Relaxed structures from a DFT study of interstitial O in amorphous In-Zn oxide (In:Zn = 1:1)

They can include metastable forms and reference structures, such as a clean host or a free molecule. Learned potentials proposed many of the starting structures, and made any amorphous part.

A periodic cell (In36O91Zn36, charge -2), relaxed in r2SCAN:
163
Lattice="12.6765 0 0 0 12.6765 0 0 0 12.6765" pbc="T T T"
O 12.643 1.573 0.094
In 7.728 3.224 0.12
O 11.523 9.193 0.233
Zn 12.568 10.943 0.176
O 11.597 5.078 0.332
Zn 1.807 1.678 0.661
Zn 7.095 10.296 0.836
In 0.953 5.294 0.873
O 5.648 6.725 0.92
O 0.864 7.448 0.898
In 4.333 5.092 0.973
O 3.496 9.78 1.334
Zn 7.59 6.413 1.431
O 9.764 0.305 1.624
O 8.314 4.647 1.614
Zn 11.74 0.932 1.716
O 4.821 1.238 1.699
Zn 2.406 8.233 1.72
O 8.891 9.665 1.718
In 4.003 11.854 1.744
Zn 11.891 8.041 1.824
O 2.246 0.238 1.865
O 7.546 2.149 1.929
O 10.991 2.962 1.925
O 1.859 3.275 1.881
Zn 10.29 4.896 1.863
O 12.318 11.684 1.927
O 6.163 11.338 2.098
Zn 6.632 0.567 2.325
O 10.436 6.825 2.343
O 3.331 6.533 2.399
In 10.363 11.11 2.493
Zn 9.415 2.004 2.64
Zn 3.655 2.635 2.553
O 5.093 4.142 2.624
Zn 5.222 7.372 2.678
O 0.44 5.522 2.843
Zn 7.072 3.672 3.153
In 0.1 3.433 3.328
O 7.397 7.089 3.268
O 11.209 9.276 3.307
Zn 1.12 12.458 3.276
In 9.191 8.318 3.36
O 12.508 1.356 3.617
O 1.681 8.576 3.559
O 4.977 8.746 3.906
Zn 3.197 9.68 3.93
O 4.102 11.415 3.915
Zn 11.476 6.273 4.001
In 1.977 6.311 4.1
In 6.215 10.584 4.113
O 11.04 4.394 4.172
O 6.588 0.151 4.309
O 8.61 2.649 4.301
Zn 0.153 9.615 4.343
O 10.217 12.066 4.367
O 3.938 2.65 4.465
Zn 4.646 4.507 4.588
O 8.201 9.817 4.601
O 0.683 11.435 4.843
In 4.638 0.711 4.911
O 6.567 4.541 4.897
O 1.337 4.171 4.984
O 9.783 7.078 5.044
In 7.894 6.117 5.14
O 2.569 0.602 5.257
O 0.226 6.787 5.276
In 11.815 0.393 5.417
O 3.769 6.129 5.397
In 7.926 1.163 5.632
In 10.078 3.521 5.716
In 2.168 2.539 5.908
In 4.726 8.105 5.943
In 9.476 10.945 5.933
O 2.931 9.373 6.003
O 5.936 9.954 6.119
O 12.448 9.164 6.23
In 2.511 11.465 6.229
O 9.987 1.553 6.33
Zn 11.029 7.871 6.283
Zn 0.327 5.168 6.404
O 6.727 7.325 6.377
O 0.348 1.625 6.586
O 6.311 2.09 6.604
Zn 7.667 9.002 6.606
O 8.674 4.77 6.671
Zn 1.441 8.175 6.677
O 4.599 12.447 6.822
Zn 6.846 3.938 6.877
O 8.034 12.148 6.938
O 3.676 3.401 7.074
O 9.538 9.196 7.125
O 10.962 11.934 7.117
O 11.466 4.302 7.188
O 1.647 6.151 7.518
Zn 12.168 10.517 7.495
In 3.634 5.4 7.685
In 6.135 11.313 7.678
O 1.182 11.5 7.824
In 4.729 1.801 7.966
Zn 9.948 5.525 8.033
O 4.408 7.481 7.972
O 11.378 7.025 8.055
O 5.849 5.014 8.161
In 9.791 0.676 8.277
In 0.956 0.886 8.443
In 6.482 7.154 8.52
O 3.067 0.891 8.721
O 1.368 3.004 8.745
O 1.625 8.664 8.667
O 6.719 9.423 8.696
O 8.393 2.166 8.807
O 8.588 6.843 8.827
Zn 0.502 7.041 8.86
In 12.057 3.476 9.038
In 10.144 8.362 9.097
Zn 3.526 8.656 9.206
O 11.599 1.403 9.322
O 11.734 9.952 9.36
O 6.118 12.173 9.57
O 10.427 4.639 9.789
In 1.168 10.425 9.757
Zn 7.125 1.155 9.886
O 5.41 2.328 9.899
O 3.544 4.995 9.85
O 3.381 10.54 9.926
O 9.046 12.375 9.979
Zn 9.217 3.161 10.181
In 5.688 4.423 10.261
Zn 10.441 11.052 10.283
O 9.116 9.54 10.444
O 1.122 12.51 10.369
O 6.318 6.498 10.509
In 7.239 10.592 10.466
In 3.261 12.647 10.491
In 2.203 3.523 10.607
O 0.706 6.761 10.755
In 8.522 6.259 10.873
O 0.157 3.885 11.023
O 7.814 4.313 10.985
Zn 2.674 6.448 10.971
O 10.421 7.231 11.022
Zn 12.214 0.711 11.11
Zn 11.663 5.687 11.131
O 3.795 7.969 11.112
O 2.987 1.909 11.719
O 1.311 9.999 11.836
O 11.136 11.95 11.84
O 7.14 1.311 11.911
Zn 5.793 7.703 11.9
Zn 0.321 8.291 11.88
In 3.753 9.932 11.947
O 9.699 2.4 11.96
O 5.954 9.627 11.988
In 9.186 0.304 12.202
O 4.263 12.123 12.228
In 5.066 1.636 12.271
O 8.227 11.149 12.263
O 5.491 3.766 12.379
O 2.644 5.049 12.384
In 9.554 8.905 12.421
Zn 11.471 3.144 12.548
O 8.073 7.452 12.559

A periodic cell (In36O91Zn36, charge -2), relaxed in HSE06:
163
Lattice="12.6765 0 0 0 12.6765 0 0 0 12.6765" pbc="T T T"
O 12.641 1.571 0.096
In 7.717 3.224 0.123
O 11.524 9.166 0.222
Zn 12.548 10.93 0.161
O 11.629 5.077 0.326
Zn 1.808 1.671 0.668
Zn 7.109 10.316 0.82
In 0.965 5.299 0.892
O 5.64 6.72 0.93
O 0.877 7.443 0.904
In 4.338 5.088 0.98
O 3.502 9.787 1.293
Zn 7.579 6.403 1.443
O 9.763 0.308 1.622
O 8.318 4.643 1.601
Zn 11.727 0.931 1.709
O 4.815 1.227 1.675
Zn 2.414 8.243 1.725
O 8.914 9.66 1.684
In 4.01 11.844 1.727
Zn 10.297 4.911 1.833
Zn 11.899 8.038 1.824
O 2.254 0.214 1.855
O 7.539 2.155 1.93
O 10.993 2.985 1.94
O 1.863 3.26 1.892
O 12.303 11.674 1.913
O 6.168 11.327 2.105
Zn 6.615 0.574 2.335
O 3.335 6.535 2.407
O 10.449 6.821 2.355
In 10.359 11.112 2.486
Zn 9.409 2.019 2.637
Zn 3.663 2.624 2.566
O 5.078 4.14 2.629
Zn 5.212 7.363 2.695
O 0.457 5.509 2.851
Zn 7.078 3.677 3.163
Zn 1.089 12.446 3.242
In 0.105 3.427 3.335
O 7.418 7.101 3.272
O 11.205 9.28 3.292
In 9.201 8.328 3.355
O 12.5 1.353 3.612
O 1.692 8.591 3.556
O 4.988 8.744 3.924
O 4.114 11.415 3.893
Zn 11.481 6.259 4.024
Zn 3.212 9.679 3.953
In 1.992 6.307 4.094
In 6.225 10.583 4.114
O 11.085 4.379 4.228
O 6.581 0.161 4.317
O 8.608 2.653 4.312
Zn 0.145 9.611 4.339
O 10.244 12.046 4.36
O 3.963 2.61 4.476
Zn 4.652 4.484 4.609
O 8.209 9.833 4.579
O 0.685 11.434 4.831
In 4.623 0.665 4.908
O 6.578 4.575 4.895
O 1.355 4.145 4.979
O 9.786 7.092 5.038
In 7.896 6.149 5.15
O 2.576 0.583 5.288
O 0.273 6.787 5.272
In 11.815 0.39 5.411
O 3.768 6.134 5.396
In 7.905 1.188 5.644
In 10.077 3.522 5.733
In 2.177 2.522 5.9
In 9.459 10.959 5.915
In 4.733 8.113 5.953
O 2.933 9.386 6.011
O 5.934 9.971 6.118
O 12.432 9.168 6.224
In 2.455 11.454 6.226
O 9.979 1.557 6.325
Zn 10.987 7.907 6.306
Zn 0.342 5.155 6.391
O 6.73 7.34 6.39
O 0.364 1.6 6.576
O 6.339 2.123 6.648
O 8.689 4.794 6.662
Zn 1.424 8.168 6.656
Zn 7.648 9.027 6.681
O 4.624 12.48 6.834
Zn 6.858 3.969 6.882
O 8.026 12.154 6.907
O 3.664 3.404 7.069
O 9.533 9.227 7.138
O 10.948 11.939 7.095
O 11.478 4.299 7.199
O 1.646 6.136 7.537
Zn 12.138 10.514 7.501
In 3.623 5.397 7.693
In 6.146 11.338 7.664
O 1.161 11.501 7.828
In 4.721 1.81 7.955
Zn 9.961 5.527 8.045
O 4.407 7.483 7.967
O 11.355 7.048 8.065
O 5.833 5.024 8.168
In 9.809 0.684 8.271
In 0.965 0.888 8.438
In 6.468 7.14 8.524
O 3.072 0.887 8.728
O 1.609 8.675 8.651
O 6.745 9.426 8.677
O 8.424 2.161 8.822
O 1.367 2.988 8.753
O 8.573 6.851 8.837
Zn 0.493 7.051 8.854
In 12.065 3.468 9.036
In 10.12 8.367 9.115
Zn 3.501 8.654 9.199
O 11.611 1.406 9.309
O 11.72 9.946 9.363
O 6.157 12.159 9.553
In 1.158 10.425 9.749
O 10.442 4.627 9.787
Zn 7.127 1.162 9.878
O 5.411 2.335 9.876
O 3.535 4.976 9.858
O 3.366 10.546 9.927
O 9.078 12.38 9.961
Zn 9.221 3.166 10.199
In 5.68 4.415 10.261
Zn 10.433 11.041 10.306
O 1.116 12.508 10.357
O 6.305 6.488 10.505
O 9.113 9.53 10.491
In 7.245 10.59 10.46
In 3.235 12.648 10.493
In 2.198 3.511 10.601
O 0.702 6.756 10.746
In 8.498 6.251 10.865
O 0.168 3.872 11.011
O 7.806 4.314 10.993
Zn 2.671 6.434 10.98
O 10.395 7.206 11.019
Zn 12.215 0.712 11.104
Zn 11.669 5.677 11.125
O 3.782 7.971 11.103
O 2.99 1.913 11.713
O 1.294 10.002 11.813
O 11.13 11.962 11.845
O 7.128 1.344 11.902
Zn 5.78 7.691 11.904
Zn 0.348 8.284 11.884
In 3.776 9.936 11.922
O 9.696 2.4 11.978
O 5.964 9.615 11.967
In 9.187 0.318 12.194
O 8.17 11.225 12.239
O 4.257 12.128 12.207
In 5.063 1.64 12.262
O 5.479 3.768 12.375
O 2.647 5.056 12.411
In 9.574 8.828 12.428
Zn 11.48 3.143 12.559
O 8.073 7.419 12.56

A periodic cell (In36O90Zn36), relaxed in r2SCAN:
162
Lattice="12.6765 0 0 0 12.6765 0 0 0 12.6765" pbc="T T T"
O 11.91 4.858 0.033
O 12.649 1.652 0.055
In 7.764 3.224 0.1
Zn 12.572 10.908 0.147
O 11.525 9.177 0.183
Zn 1.835 1.761 0.595
Zn 7.012 10.291 0.827
In 1.065 5.271 0.924
O 5.704 6.736 0.917
O 0.861 7.413 0.882
In 4.422 5.09 0.957
Zn 7.649 6.424 1.429
O 3.505 9.747 1.394
O 9.806 0.312 1.584
O 8.322 4.634 1.634
Zn 11.789 0.916 1.679
Zn 2.379 8.209 1.708
O 2.207 0.286 1.831
Zn 11.895 8.037 1.774
O 8.872 9.725 1.766
In 3.947 11.847 1.782
O 4.792 1.226 1.853
O 7.535 2.118 1.901
O 1.85 3.269 1.937
O 12.325 11.689 1.909
O 10.969 2.972 1.959
Zn 10.253 4.853 2.111
O 6.133 11.328 2.124
O 10.485 6.793 2.314
Zn 6.634 0.544 2.361
O 3.391 6.561 2.445
In 10.36 11.145 2.518
Zn 9.397 1.93 2.619
O 5.093 4.111 2.625
Zn 3.619 2.673 2.655
Zn 5.271 7.417 2.655
O 0.463 5.573 2.885
Zn 7.086 3.665 3.119
In 0.114 3.463 3.338
O 7.433 7.111 3.261
In 9.22 8.328 3.331
O 11.213 9.288 3.252
Zn 1.099 12.528 3.265
O 1.648 8.62 3.532
O 12.485 1.405 3.696
O 4.999 8.752 3.921
Zn 3.219 9.656 3.861
O 4.058 11.438 3.962
O 11.009 4.496 4.084
In 2.053 6.34 4.096
Zn 11.58 6.369 4.051
In 6.233 10.578 4.12
O 6.586 0.132 4.336
O 8.617 2.621 4.261
Zn 0.14 9.721 4.254
O 10.187 12.146 4.375
Zn 4.721 4.603 4.534
O 3.986 2.736 4.602
O 8.219 9.808 4.632
O 0.656 11.526 4.848
In 4.636 0.732 4.885
O 6.629 4.563 4.859
O 1.358 4.158 4.969
O 9.848 7.096 5.009
In 7.925 6.162 5.133
O 2.55 0.669 5.276
O 0.445 6.867 5.396
In 11.802 0.497 5.492
O 3.79 6.101 5.471
In 7.968 1.139 5.604
In 10.021 3.573 5.602
In 2.22 2.588 5.947
In 9.524 10.937 5.915
In 4.726 8.131 5.96
O 2.928 9.396 5.951
O 12.306 9.284 6.125
O 5.921 9.98 6.122
In 2.506 11.471 6.13
Zn 10.947 7.945 6.324
O 10.018 1.635 6.367
Zn 0.417 5.186 6.391
O 6.744 7.357 6.36
Zn 1.325 8.377 6.541
O 6.351 2.106 6.557
Zn 7.674 9.037 6.596
O 8.697 4.808 6.658
Zn 6.898 3.948 6.843
O 4.582 12.474 6.839
O 0.378 1.797 6.859
O 11.45 4.356 6.985
O 8.066 12.157 6.951
O 10.975 11.977 7.099
O 9.53 9.223 7.164
O 3.474 3.258 7.5
Zn 12.178 10.565 7.497
In 3.715 5.394 7.695
In 6.141 11.304 7.683
O 1.619 5.558 7.848
O 1.256 11.463 7.817
In 4.851 1.657 7.931
Zn 10.025 5.512 8.035
O 11.421 7.029 8.018
O 4.44 7.467 7.97
O 5.906 5.024 8.116
In 9.677 0.615 8.275
In 6.544 7.156 8.49
O 1.637 8.566 8.526
In 0.975 0.743 8.589
In 12.056 3.194 8.552
O 6.738 9.439 8.688
O 8.649 6.798 8.827
Zn 0.587 6.904 8.772
O 3.09 1.04 8.947
O 8.362 2.163 8.867
In 10.199 8.341 9.117
Zn 3.521 8.57 9.231
O 11.495 1.244 9.278
O 11.762 9.956 9.333
O 6.047 12.212 9.553
O 0.981 2.712 9.696
O 10.75 4.45 9.684
O 5.327 2.424 9.847
In 1.192 10.301 9.751
Zn 7.089 1.166 9.934
O 3.727 4.967 9.877
O 3.38 10.465 9.941
In 2.966 3.037 9.969
O 8.95 12.29 9.985
Zn 9.333 3.181 10.144
In 5.852 4.456 10.252
Zn 10.458 11.05 10.261
O 9.139 9.522 10.431
In 7.255 10.599 10.446
O 1.141 12.367 10.45
O 6.378 6.535 10.494
In 3.293 12.524 10.6
O 0.726 6.669 10.703
In 8.529 6.36 10.917
O 7.956 4.359 10.972
Zn 11.674 5.68 10.994
Zn 2.673 6.271 10.965
O 10.464 7.194 10.989
Zn 12.241 0.743 11.091
O 3.759 7.885 11.114
O 3.129 1.832 11.749
Zn 0.308 8.193 11.846
O 1.328 9.897 11.839
O 11.142 11.961 11.815
O 7.117 1.28 11.916
O 9.658 2.347 11.942
Zn 5.743 7.688 11.881
O 5.941 9.607 11.957
In 3.727 9.839 11.99
In 9.175 0.254 12.184
O 8.232 11.084 12.284
O 4.312 12.023 12.318
In 5.105 1.607 12.446
O 5.612 3.745 12.383
O 2.744 5.055 12.468
In 9.521 9.046 12.457
O 8.123 7.519 12.604
Zn 11.304 3.072 12.667
